Relaxed structures from a DFT study of these cases:
- a 2-atom Pt cluster on bare α-Al2O3(0001)
- a single Pt adatom on bare α-Al2O3(0001)
- a 3-atom Pt cluster on bare α-Al2O3(0001)
- a 4-atom Pt cluster on bare α-Al2O3(0001)
- a 5-atom Pt cluster on bare α-Al2O3(0001)
- a 6-atom Pt cluster on bare α-Al2O3(0001)

They can include metastable forms and reference structures, such as a clean host or a free molecule. Learned potentials proposed many of the starting structures, and made any amorphous part.

A slab (Al56O84Pt3), relaxed in r2SCAN+rVV10 with the first 35 atoms held:
143
Lattice="12.5758 0 0 -6.2879 10.891 0 0 0 25.3" pbc="T T F"
Al 0.001 0 2
Al 8.085 1.556 2
Al 3.594 3.112 2
Al -0.897 4.668 2
Al 7.187 6.224 2
Al 2.696 7.78 2
Al -1.796 9.336 2
O 11.002 0.59 2.137
O 1.299 1.069 2.137
O 3.871 1.453 2.137
O 6.511 2.146 2.137
O 9.383 2.625 2.137
O -0.621 3.009 2.137
O 2.019 3.702 2.137
O 4.892 4.181 2.137
O 7.464 4.565 2.137
O -2.472 5.258 2.137
O 0.401 5.737 2.137
O 2.972 6.121 2.137
O 5.612 6.814 2.137
O -4.091 7.293 2.137
O -1.519 7.677 2.137
O 1.121 8.369 2.137
O 3.994 8.848 2.137
O 6.565 9.233 2.137
O -3.37 9.925 2.137
O -0.498 10.404 2.137
O 2.074 10.789 2.137
Al 5.39 1.038 3.002
Al 0.899 2.593 3.002
Al 8.984 4.149 3.002
Al 4.492 5.705 3.002
Al 0.001 7.261 3.002
Al -4.49 8.817 3.002
Al 3.594 10.373 3.002
Al 2.696 0.517 3.282
Al 10.782 2.076 3.282
Al 6.289 3.631 3.275
Al 1.795 5.187 3.282
Al -2.692 6.742 3.284
Al 5.391 8.3 3.283
Al 0.897 9.853 3.28
O 4.277 0.058 4.282
O 6.794 0.553 4.266
O 9.598 0.927 4.275
O -0.218 1.619 4.288
O 2.288 2.116 4.272
O 5.101 2.492 4.272
O 7.872 3.18 4.27
O 10.387 3.672 4.282
O 0.608 4.045 4.285
O 3.375 4.732 4.276
O 5.888 5.238 4.277
O 8.7 5.604 4.279
O -1.109 6.29 4.279
O 1.404 6.785 4.283
O 4.208 7.16 4.291
O 6.967 7.842 4.292
O -3.091 8.34 4.287
O -0.283 8.708 4.281
O 2.484 9.397 4.285
O 4.997 9.895 4.287
O -4.776 10.267 4.287
Al 8.088 1.555 5.138
Al 0.003 0.002 5.182
Al 3.582 3.104 5.154
Al -0.899 4.675 5.18
Al 7.192 6.222 5.168
Al 2.691 7.782 5.183
Al -1.789 9.329 5.184
Al 5.377 1.018 5.594
Al 0.891 2.596 5.588
Al 8.997 4.152 5.601
Al 4.481 5.721 5.574
Al 0.003 7.261 5.585
Al -4.484 8.82 5.591
Al 3.6 10.369 5.585
O 3.86 1.675 6.437
O 6.707 2.018 6.407
O 4.708 4.105 6.448
O 7.448 4.791 6.439
O 8.37 0.092 6.475
O 11.171 0.477 6.491
O 1.113 0.979 6.484
O 9.2 2.514 6.454
O -0.619 3.219 6.49
O 2.193 3.598 6.471
O -2.282 5.152 6.467
O 0.221 5.646 6.483
O 2.981 6.334 6.478
O 5.775 6.671 6.535
O 8.304 7.195 6.478
O -1.499 7.884 6.486
O 1.298 8.258 6.486
O 3.817 8.753 6.489
O 6.579 9.437 6.486
O -3.188 9.821 6.485
O -0.674 10.297 6.469
Al 6.274 3.594 7.286
Al 2.723 0.53 7.486
Al 10.766 2.094 7.488
Al 1.798 5.189 7.478
Al -2.679 6.742 7.478
Al 5.401 8.299 7.497
Al 0.892 9.856 7.478
Al 8.089 1.539 7.695
Al 3.593 3.102 7.729
Al 0.01 0.009 7.763
Al -0.913 4.668 7.768
Al 7.224 6.215 7.761
Al 2.705 7.783 7.767
Al -1.782 9.371 7.775
O 7.714 3.164 8.434
O 5.147 2.667 8.486
O 4.133 0.016 8.62
O 6.962 0.483 8.623
O 9.581 1.159 8.627
O -0.405 1.532 8.63
O 2.481 2.015 8.626
O -2.048 3.576 8.644
O 0.623 4.254 8.624
O 3.224 4.632 8.606
O 8.734 5.792 8.605
O -1.289 6.196 8.634
O 1.586 6.673 8.63
O 4.225 7.358 8.641
O 6.805 7.739 8.633
O -2.902 8.239 8.624
O -0.265 8.932 8.639
O 2.303 9.316 8.626
O 5.177 9.788 8.634
O -4.755 10.483 8.628
O 6.123 5.09 8.746
Al 0.009 7.267 8.749
Al 0.901 2.595 8.77
Al 4.513 5.702 8.786
Al -4.479 8.823 8.771
Al 3.602 10.389 8.75
Al 5.389 1.075 9.128
Al 9 4.18 9.099
Pt 6.862 3.568 10.281
Pt 6.807 1.264 11.089
Pt 6.016 3.067 12.546

A slab (Al56O84Pt3, net moment 2 μB), relaxed in r2SCAN+rVV10 with the first 35 atoms held:
143
Lattice="12.5758 0 0 -6.2879 10.891 0 0 0 25.3" pbc="T T F"
Al 0.001 0 2
Al 8.085 1.556 2
Al 3.594 3.112 2
Al -0.897 4.668 2
Al 7.187 6.224 2
Al 2.696 7.78 2
Al -1.796 9.336 2
O 11.002 0.59 2.137
O 1.299 1.069 2.137
O 3.871 1.453 2.137
O 6.511 2.146 2.137
O 9.383 2.625 2.137
O -0.621 3.009 2.137
O 2.019 3.702 2.137
O 4.892 4.181 2.137
O 7.464 4.565 2.137
O -2.472 5.258 2.137
O 0.401 5.737 2.137
O 2.972 6.121 2.137
O 5.612 6.814 2.137
O -4.091 7.293 2.137
O -1.519 7.677 2.137
O 1.121 8.369 2.137
O 3.994 8.848 2.137
O 6.565 9.233 2.137
O -3.37 9.925 2.137
O -0.498 10.404 2.137
O 2.074 10.789 2.137
Al 5.39 1.038 3.002
Al 0.899 2.593 3.002
Al 8.984 4.149 3.002
Al 4.492 5.705 3.002
Al 0.001 7.261 3.002
Al -4.49 8.817 3.002
Al 3.594 10.373 3.002
Al 2.693 0.519 3.282
Al 10.779 2.072 3.286
Al 6.29 3.633 3.284
Al 1.799 5.179 3.273
Al -2.701 6.744 3.283
Al 5.396 8.297 3.285
Al 0.9 9.86 3.283
O 4.278 0.066 4.275
O 6.794 0.56 4.284
O 9.589 0.926 4.291
O -0.222 1.616 4.287
O 2.295 2.112 4.263
O 5.108 2.488 4.269
O 7.869 3.172 4.287
O 10.374 3.665 4.276
O 0.597 4.056 4.279
O 3.381 4.736 4.262
O 5.899 5.23 4.283
O 8.695 5.6 4.283
O -1.114 6.285 4.277
O 1.399 6.8 4.278
O 4.219 7.162 4.269
O 6.984 7.843 4.277
O -3.07 8.338 4.298
O -0.291 8.714 4.291
O 2.464 9.386 4.304
O 4.987 9.894 4.294
O -4.776 10.26 4.28
Al 3.595 3.11 5.141
Al 8.082 1.556 5.191
Al -0.927 4.649 5.168
Al 7.193 6.231 5.189
Al 2.732 7.77 5.165
Al -1.798 9.368 5.195
Al -6.282 10.88 5.192
Al -0.011 7.267 5.493
Al 5.394 1.05 5.591
Al 0.883 2.571 5.603
Al 8.964 4.142 5.597
Al 4.525 5.702 5.606
Al -4.492 8.812 5.596
Al 3.593 10.38 5.606
O 3.874 1.663 6.449
O 2.201 3.598 6.389
O 2.972 6.356 6.407
O 8.364 0.097 6.501
O 11.176 0.486 6.507
O 1.106 0.948 6.45
O 6.682 2.04 6.489
O 9.201 2.529 6.497
O -0.616 3.245 6.481
O 4.695 4.072 6.453
O 7.461 4.773 6.492
O -2.309 5.137 6.468
O 0.216 5.684 6.468
O 5.805 6.717 6.461
O 8.307 7.197 6.489
O -1.443 7.845 6.543
O 3.785 8.743 6.49
O 6.575 9.431 6.495
O -3.183 9.805 6.484
O -0.688 10.32 6.477
O 1.202 8.186 6.6
Al 1.828 5.171 7.237
Al 2.676 0.547 7.468
Al 10.813 2.081 7.527
Al 6.256 3.657 7.502
Al -2.724 6.727 7.513
Al 5.391 8.274 7.509
Al 0.885 9.886 7.538
Al 3.58 3.107 7.707
Al 0.008 0.035 7.787
Al 8.088 1.576 7.771
Al -0.93 4.653 7.76
Al 7.139 6.213 7.782
Al 2.748 7.755 7.793
Al -1.811 9.377 7.804
Al -0.034 7.318 8.159
O 2.437 2.037 8.528
O 3.191 4.716 8.476
O 4.079 0.012 8.633
O 9.61 1.143 8.646
O 5.077 2.718 8.626
O 7.667 3.089 8.644
O 0.641 4.207 8.561
O 6.003 5.127 8.629
O 8.681 5.804 8.641
O -1.273 6.197 8.57
O 1.534 6.622 8.582
O 4.23 7.288 8.631
O 6.783 7.746 8.648
O -2.929 8.236 8.622
O -0.285 8.947 8.623
O 2.308 9.288 8.636
O 5.169 9.787 8.633
O -4.761 10.486 8.634
O 6.96 0.48 8.652
O -0.336 1.577 8.658
O -2.029 3.567 8.655
Al 5.381 1.069 8.812
Al 8.966 4.151 8.806
Al -4.502 8.823 8.771
Al 3.594 10.373 8.797
Al 0.973 2.564 9.258
Al 4.49 5.679 9.272
Pt 1.733 5.134 10.095
Pt 1.929 3.195 11.541
Pt 3.699 5.221 11.576

A slab (Al56O84Pt3), relaxed in r2SCAN+rVV10 with the first 35 atoms held:
143
Lattice="12.5758 0 0 -6.2879 10.891 0 0 0 25.3" pbc="T T F"
Al 0.001 0 2
Al 8.085 1.556 2
Al 3.594 3.112 2
Al -0.897 4.668 2
Al 7.187 6.224 2
Al 2.696 7.78 2
Al -1.796 9.336 2
O 11.002 0.59 2.137
O 1.299 1.069 2.137
O 3.871 1.453 2.137
O 6.511 2.146 2.137
O 9.383 2.625 2.137
O -0.621 3.009 2.137
O 2.019 3.702 2.137
O 4.892 4.181 2.137
O 7.464 4.565 2.137
O -2.472 5.258 2.137
O 0.401 5.737 2.137
O 2.972 6.121 2.137
O 5.612 6.814 2.137
O -4.091 7.293 2.137
O -1.519 7.677 2.137
O 1.121 8.369 2.137
O 3.994 8.848 2.137
O 6.565 9.233 2.137
O -3.37 9.925 2.137
O -0.498 10.404 2.137
O 2.074 10.789 2.137
Al 5.39 1.038 3.002
Al 0.899 2.593 3.002
Al 8.984 4.149 3.002
Al 4.492 5.705 3.002
Al 0.001 7.261 3.002
Al -4.49 8.817 3.002
Al 3.594 10.373 3.002
Al 2.694 0.518 3.285
Al 10.781 2.072 3.283
Al 6.29 3.63 3.284
Al 1.798 5.187 3.276
Al -2.694 6.744 3.281
Al 5.392 8.3 3.283
Al 0.898 9.855 3.283
O 4.277 0.063 4.286
O 6.79 0.562 4.285
O 9.595 0.937 4.286
O -0.215 1.616 4.281
O 2.3 2.112 4.279
O 5.104 2.494 4.291
O 7.869 3.172 4.286
O 10.377 3.673 4.275
O 0.615 4.041 4.27
O 3.39 4.729 4.277
O 5.896 5.225 4.29
O 8.693 5.599 4.285
O -1.12 6.289 4.267
O 1.405 6.785 4.273
O 4.209 7.159 4.277
O 6.972 7.839 4.282
O -3.094 8.34 4.281
O -0.292 8.715 4.282
O 2.486 9.406 4.272
O 4.997 9.899 4.285
O -4.778 10.264 4.279
Al -0.899 4.667 5.137
Al 8.085 1.554 5.184
Al 3.59 3.108 5.17
Al 7.191 6.226 5.184
Al 2.695 7.793 5.155
Al -1.804 9.333 5.185
Al -6.281 10.889 5.181
Al 5.391 1.03 5.59
Al 0.895 2.581 5.602
Al 8.977 4.146 5.585
Al 4.511 5.706 5.575
Al -0.008 7.282 5.595
Al -4.492 8.815 5.585
Al 3.599 10.378 5.588
O 2.223 3.604 6.439
O 0.193 5.632 6.41
O 1.319 8.27 6.438
O 8.377 0.104 6.486
O 11.181 0.481 6.491
O 1.114 0.957 6.466
O 3.879 1.659 6.481
O 6.679 2.031 6.488
O 9.201 2.537 6.492
O -0.627 3.223 6.451
O 4.687 4.112 6.535
O 7.47 4.767 6.491
O -2.307 5.152 6.478
O 2.999 6.318 6.45
O 5.791 6.698 6.48
O 8.299 7.197 6.488
O -1.523 7.881 6.472
O 3.816 8.752 6.473
O 6.578 9.434 6.484
O -3.201 9.803 6.488
O -0.681 10.3 6.486
Al 1.775 5.217 7.294
Al 2.688 0.507 7.478
Al 10.803 2.076 7.488
Al 6.283 3.622 7.497
Al -2.692 6.747 7.477
Al 5.392 8.297 7.477
Al 0.895 9.828 7.485
Al -0.912 4.67 7.693
Al 2.688 7.786 7.73
Al 0.009 0.014 7.769
Al 8.088 1.545 7.764
Al 3.565 3.086 7.764
Al 7.184 6.214 7.768
Al -1.774 9.306 7.775
O 0.682 4.182 8.429
O 1.538 6.658 8.495
O 6.965 0.435 8.628
O 9.614 1.142 8.631
O -0.372 1.542 8.645
O 2.445 1.988 8.607
O 5.096 2.685 8.633
O 7.686 3.072 8.635
O -1.99 3.571 8.626
O 6.056 5.11 8.641
O 8.713 5.796 8.628
O -1.267 6.172 8.632
O 4.198 7.341 8.606
O 6.784 7.739 8.63
O -2.911 8.209 8.64
O -0.256 8.866 8.621
O 2.301 9.292 8.626
O 5.17 9.781 8.623
O -4.767 10.466 8.634
O -2.192 10.842 8.625
O 3.143 4.602 8.746
Al 5.389 1.025 8.774
Al 8.995 4.134 8.756
Al 4.478 5.688 8.786
Al -4.489 8.807 8.753
Al 3.595 10.371 8.771
Al 0.914 2.562 9.103
Al 0.037 7.249 9.12
Pt 1.424 4.703 10.3
Pt -0.577 5.895 11.023
Pt 1.296 5.628 12.586

A slab (Al56O84Pt3), relaxed in r2SCAN+rVV10 with the first 35 atoms held:
143
Lattice="12.5758 0 0 -6.2879 10.891 0 0 0 25.3" pbc="T T F"
Al 0.001 0 2
Al 8.085 1.556 2
Al 3.594 3.112 2
Al -0.897 4.668 2
Al 7.187 6.224 2
Al 2.696 7.78 2
Al -1.796 9.336 2
O 11.002 0.59 2.137
O 1.299 1.069 2.137
O 3.871 1.453 2.137
O 6.511 2.146 2.137
O 9.383 2.625 2.137
O -0.621 3.009 2.137
O 2.019 3.702 2.137
O 4.892 4.181 2.137
O 7.464 4.565 2.137
O -2.472 5.258 2.137
O 0.401 5.737 2.137
O 2.972 6.121 2.137
O 5.612 6.814 2.137
O -4.091 7.293 2.137
O -1.519 7.677 2.137
O 1.121 8.369 2.137
O 3.994 8.848 2.137
O 6.565 9.233 2.137
O -3.37 9.925 2.137
O -0.498 10.404 2.137
O 2.074 10.789 2.137
Al 5.39 1.038 3.002
Al 0.899 2.593 3.002
Al 8.984 4.149 3.002
Al 4.492 5.705 3.002
Al 0.001 7.261 3.002
Al -4.49 8.817 3.002
Al 3.594 10.373 3.002
Al 2.696 0.521 3.282
Al 10.782 2.076 3.283
Al 6.288 3.631 3.284
Al 1.796 5.185 3.285
Al -2.693 6.74 3.284
Al 5.392 8.297 3.285
Al 0.899 9.855 3.277
O 4.269 0.066 4.266
O 6.796 0.562 4.272
O 9.599 0.936 4.277
O -0.215 1.615 4.283
O 2.295 2.117 4.28
O 5.098 2.493 4.281
O 7.876 3.183 4.272
O 10.387 3.676 4.286
O 0.611 4.041 4.279
O 3.38 4.73 4.287
O 5.893 5.23 4.286
O 8.697 5.605 4.287
O -1.114 6.283 4.283
O 1.402 6.779 4.28
O 4.206 7.162 4.291
O 6.971 7.839 4.287
O -3.096 8.339 4.275
O -0.284 8.707 4.27
O 2.491 9.396 4.277
O 4.997 9.892 4.291
O -4.782 10.266 4.285
Al -1.799 9.335 5.139
Al 0.006 0.003 5.185
Al 8.085 1.57 5.155
Al 3.585 3.109 5.187
Al -0.891 4.665 5.183
Al 7.187 6.221 5.186
Al 2.692 7.774 5.168
Al 5.381 1.06 5.596
Al 0.898 2.591 5.585
Al 8.989 4.156 5.589
Al 4.494 5.695 5.591
Al -0.005 7.248 5.602
Al -4.498 8.813 5.585
Al 3.614 10.373 5.575
O 8.39 0.094 6.449
O 6.709 2.048 6.436
O 1.323 8.272 6.44
O -0.705 10.296 6.403
O 11.18 0.474 6.482
O 1.113 0.974 6.489
O 3.865 1.662 6.466
O 9.206 2.529 6.475
O -0.607 3.211 6.487
O 2.188 3.58 6.489
O 4.71 4.077 6.491
O 7.48 4.771 6.489
O -2.293 5.15 6.496
O 0.216 5.625 6.468
O 2.982 6.327 6.481
O 5.781 6.698 6.49
O 8.303 7.206 6.496
O -1.523 7.891 6.457
O 3.787 8.78 6.538
O 6.572 9.433 6.493
O -3.208 9.816 6.475
Al 0.871 9.888 7.28
Al 2.705 0.523 7.48
Al 10.781 2.074 7.477
Al 6.283 3.599 7.492
Al 1.791 5.171 7.478
Al -2.669 6.746 7.492
Al 5.386 8.289 7.498
Al 8.074 1.562 7.731
Al -1.813 9.344 7.698
Al 3.62 3.079 7.779
Al -0.889 4.684 7.772
Al 7.191 6.211 7.767
Al 2.669 7.749 7.758
Al 6.288 10.882 7.769
O -0.219 8.854 8.442
O 6.921 0.433 8.487
O 9.585 1.117 8.607
O -0.404 1.515 8.631
O 2.478 1.987 8.64
O 5.135 2.632 8.627
O 7.692 3.068 8.628
O -2.016 3.559 8.625
O 0.623 4.244 8.636
O 3.199 4.617 8.626
O 6.068 5.101 8.632
O 8.718 5.81 8.635
O 1.55 6.654 8.607
O 4.198 7.352 8.633
O 6.788 7.739 8.636
O -2.887 8.24 8.631
O 5.158 9.777 8.643
O -4.76 10.464 8.629
O -2.162 10.851 8.609
Al 0.9 2.583 8.747
O -1.266 6.213 8.652
Al -4.48 8.802 8.747
O 2.246 9.268 8.743
Al 8.985 4.147 8.772
Al 4.491 5.691 8.773
Al 3.582 10.358 8.789
Al 5.419 1.01 9.143
Al 0.024 7.233 9.104
Pt 0.599 9.41 10.261
Pt -1.304 10.639 11.191
Pt 0.763 10.472 12.483

A slab (Al56O84Pt3, net moment 2 μB), relaxed in PBEsol with the first 35 atoms held:
143
Lattice="12.5758 0 0 -6.2879 10.891 0 0 0 25.3" pbc="T T F"
Al 0.001 0 2
Al 8.085 1.556 2
Al 3.594 3.112 2
Al -0.897 4.668 2
Al 7.187 6.224 2
Al 2.696 7.78 2
Al -1.796 9.336 2
O 11.002 0.59 2.137
O 1.299 1.069 2.137
O 3.871 1.453 2.137
O 6.511 2.146 2.137
O 9.383 2.625 2.137
O -0.621 3.009 2.137
O 2.019 3.702 2.137
O 4.892 4.181 2.137
O 7.464 4.565 2.137
O -2.472 5.258 2.137
O 0.401 5.737 2.137
O 2.972 6.121 2.137
O 5.612 6.814 2.137
O -4.091 7.293 2.137
O -1.519 7.677 2.137
O 1.121 8.369 2.137
O 3.994 8.848 2.137
O 6.565 9.233 2.137
O -3.37 9.925 2.137
O -0.498 10.404 2.137
O 2.074 10.789 2.137
Al 5.39 1.038 3.002
Al 0.899 2.593 3.002
Al 8.984 4.149 3.002
Al 4.492 5.705 3.002
Al 0.001 7.261 3.002
Al -4.49 8.817 3.002
Al 3.594 10.373 3.002
Al 2.693 0.519 3.295
Al 10.779 2.071 3.299
Al 6.29 3.633 3.297
Al 1.799 5.18 3.286
Al -2.702 6.744 3.296
Al 5.397 8.298 3.298
Al 0.9 9.86 3.295
O 4.277 0.066 4.286
O 6.795 0.557 4.295
O 9.591 0.926 4.302
O -0.224 1.617 4.297
O 2.294 2.11 4.272
O 5.111 2.487 4.279
O 7.867 3.173 4.299
O 10.372 3.662 4.285
O 0.599 4.056 4.288
O 3.38 4.739 4.271
O 5.9 5.228 4.293
O 8.696 5.601 4.294
O -1.117 6.285 4.285
O 1.399 6.798 4.286
O 4.222 7.162 4.279
O 6.982 7.845 4.287
O -3.07 8.335 4.308
O -0.289 8.716 4.3
O 2.463 9.389 4.316
O 4.988 9.893 4.306
O -4.774 10.26 4.29
Al 8.082 1.556 5.205
Al 3.595 3.11 5.151
Al -0.928 4.649 5.179
Al 7.192 6.232 5.204
Al 2.732 7.77 5.177
Al -1.799 9.366 5.209
Al -6.28 10.88 5.207
Al -0.011 7.267 5.506
Al 5.394 1.048 5.606
Al 0.883 2.571 5.619
Al 8.962 4.142 5.612
Al 4.525 5.702 5.622
Al -4.492 8.813 5.609
Al 3.596 10.38 5.621
O 2.203 3.596 6.402
O 2.971 6.359 6.422
O 8.367 0.094 6.523
O 11.176 0.488 6.531
O 1.107 0.948 6.469
O 3.873 1.659 6.47
O 6.681 2.038 6.512
O 9.202 2.531 6.519
O -0.616 3.247 6.499
O 4.698 4.068 6.468
O 7.46 4.772 6.516
O -2.313 5.139 6.488
O 0.213 5.686 6.484
O 5.805 6.718 6.48
O 8.306 7.2 6.511
O 3.787 8.745 6.512
O 6.578 9.43 6.519
O -3.186 9.805 6.505
O -0.686 10.32 6.498
O -1.444 7.845 6.56
O 1.201 8.181 6.624
Al 1.828 5.17 7.256
Al 2.675 0.547 7.495
Al 6.253 3.658 7.531
Al -2.725 6.727 7.539
Al 5.391 8.274 7.538
Al 10.817 2.084 7.556
Al 0.887 9.882 7.567
Al 3.58 3.105 7.729
Al 0.011 0.041 7.816
Al 8.09 1.575 7.797
Al -0.931 4.656 7.783
Al 7.134 6.213 7.812
Al 2.75 7.75 7.82
Al -1.808 9.375 7.831
Al -0.036 7.315 8.171
O 3.198 4.723 8.486
O 2.442 2.036 8.564
O 0.648 4.212 8.58
O -1.279 6.196 8.603
O 1.535 6.61 8.615
O 4.072 0.007 8.668
O 6.971 0.472 8.689
O 9.614 1.155 8.681
O -0.334 1.584 8.695
O 5.076 2.727 8.659
O 7.655 3.085 8.679
O -2.021 3.566 8.691
O 6.001 5.125 8.667
O 8.68 5.814 8.677
O 4.232 7.292 8.668
O 6.773 7.743 8.686
O -2.921 8.229 8.656
O -0.282 8.946 8.66
O 2.301 9.28 8.671
O 5.178 9.784 8.668
O -4.758 10.497 8.671
Al 5.384 1.068 8.802
Al 8.964 4.151 8.795
Al -4.503 8.824 8.751
Al 3.594 10.373 8.784
Al 0.98 2.57 9.31
Al 4.485 5.678 9.325
Pt 1.738 5.124 10.102
Pt 1.912 3.224 11.597
Pt 3.671 5.227 11.621

A slab (Al56O84Pt3, net moment 2 μB), relaxed in rev-vdW-DF2 with the first 35 atoms held:
143
Lattice="12.5758 0 0 -6.2879 10.891 0 0 0 25.3" pbc="T T F"
Al 0.001 0 2
Al 8.085 1.556 2
Al 3.594 3.112 2
Al -0.897 4.668 2
Al 7.187 6.224 2
Al 2.696 7.78 2
Al -1.796 9.336 2
O 11.002 0.59 2.137
O 1.299 1.069 2.137
O 3.871 1.453 2.137
O 6.511 2.146 2.137
O 9.383 2.625 2.137
O -0.621 3.009 2.137
O 2.019 3.702 2.137
O 4.892 4.181 2.137
O 7.464 4.565 2.137
O -2.472 5.258 2.137
O 0.401 5.737 2.137
O 2.972 6.121 2.137
O 5.612 6.814 2.137
O -4.091 7.293 2.137
O -1.519 7.677 2.137
O 1.121 8.369 2.137
O 3.994 8.848 2.137
O 6.565 9.233 2.137
O -3.37 9.925 2.137
O -0.498 10.404 2.137
O 2.074 10.789 2.137
Al 5.39 1.038 3.002
Al 0.899 2.593 3.002
Al 8.984 4.149 3.002
Al 4.492 5.705 3.002
Al 0.001 7.261 3.002
Al -4.49 8.817 3.002
Al 3.594 10.373 3.002
Al 2.693 0.519 3.303
Al 10.779 2.071 3.307
Al 6.291 3.633 3.305
Al 1.799 5.18 3.293
Al -2.701 6.744 3.304
Al 5.397 8.298 3.305
Al 0.9 9.86 3.304
O 4.276 0.067 4.294
O 6.794 0.558 4.303
O 9.591 0.927 4.31
O -0.224 1.616 4.306
O 2.295 2.11 4.281
O 5.11 2.49 4.289
O 7.867 3.173 4.307
O 10.375 3.662 4.296
O 0.599 4.057 4.298
O 3.379 4.737 4.282
O 5.9 5.227 4.302
O 8.698 5.601 4.303
O -1.117 6.286 4.296
O 1.4 6.797 4.298
O 4.221 7.163 4.288
O 6.981 7.844 4.297
O -3.07 8.335 4.318
O -0.288 8.717 4.312
O 2.461 9.388 4.325
O 4.987 9.892 4.313
O -4.774 10.262 4.299
Al 8.082 1.556 5.215
Al 3.595 3.109 5.164
Al -0.926 4.651 5.192
Al 7.193 6.23 5.214
Al 2.732 7.77 5.189
Al -1.799 9.368 5.219
Al 6.293 10.879 5.217
Al -0.011 7.268 5.53
Al 5.395 1.05 5.625
Al 0.882 2.57 5.633
Al 8.964 4.141 5.631
Al 4.525 5.702 5.636
Al -4.493 8.813 5.63
Al 3.594 10.38 5.64
O 2.201 3.597 6.424
O 2.972 6.355 6.443
O 8.361 0.096 6.539
O 11.176 0.489 6.545
O 1.109 0.948 6.489
O 3.871 1.66 6.487
O 6.683 2.045 6.528
O 9.205 2.527 6.536
O -0.616 3.242 6.521
O 4.698 4.071 6.491
O 7.459 4.771 6.53
O -2.308 5.14 6.505
O 0.218 5.68 6.505
O 5.803 6.719 6.5
O 8.308 7.195 6.526
O 3.789 8.743 6.528
O 6.571 9.431 6.533
O -3.185 9.81 6.522
O -0.685 10.319 6.515
O -1.45 7.846 6.581
O 1.205 8.189 6.643
Al 1.829 5.169 7.28
Al 2.675 0.548 7.512
Al 6.258 3.657 7.547
Al 10.812 2.079 7.571
Al -2.726 6.727 7.553
Al 5.391 8.276 7.553
Al 0.887 9.887 7.58
Al 0.007 0.035 7.834
Al 8.089 1.576 7.817
Al 3.581 3.104 7.754
Al -0.93 4.652 7.806
Al 7.139 6.213 7.829
Al 2.752 7.755 7.84
Al -1.812 9.379 7.848
Al -0.035 7.318 8.242
O 3.199 4.72 8.525
O 2.44 2.036 8.591
O 0.647 4.207 8.618
O -1.28 6.192 8.634
O 1.538 6.617 8.646
O 4.075 0.01 8.698
O 6.965 0.478 8.716
O 9.61 1.147 8.71
O -0.34 1.575 8.72
O 5.077 2.723 8.689
O 7.664 3.087 8.708
O -2.024 3.565 8.719
O 6.007 5.125 8.69
O 8.682 5.81 8.704
O 4.233 7.293 8.693
O 6.78 7.745 8.712
O -2.924 8.233 8.685
O -0.286 8.955 8.69
O 2.304 9.284 8.702
O 5.173 9.785 8.699
O -4.761 10.491 8.699
Al 5.382 1.069 8.899
Al 8.967 4.152 8.895
Al -4.5 8.823 8.861
Al 3.594 10.372 8.888
Al 0.973 2.559 9.338
Al 4.493 5.68 9.351
Pt 1.729 5.133 10.168
Pt 1.883 3.196 11.647
Pt 3.705 5.23 11.668
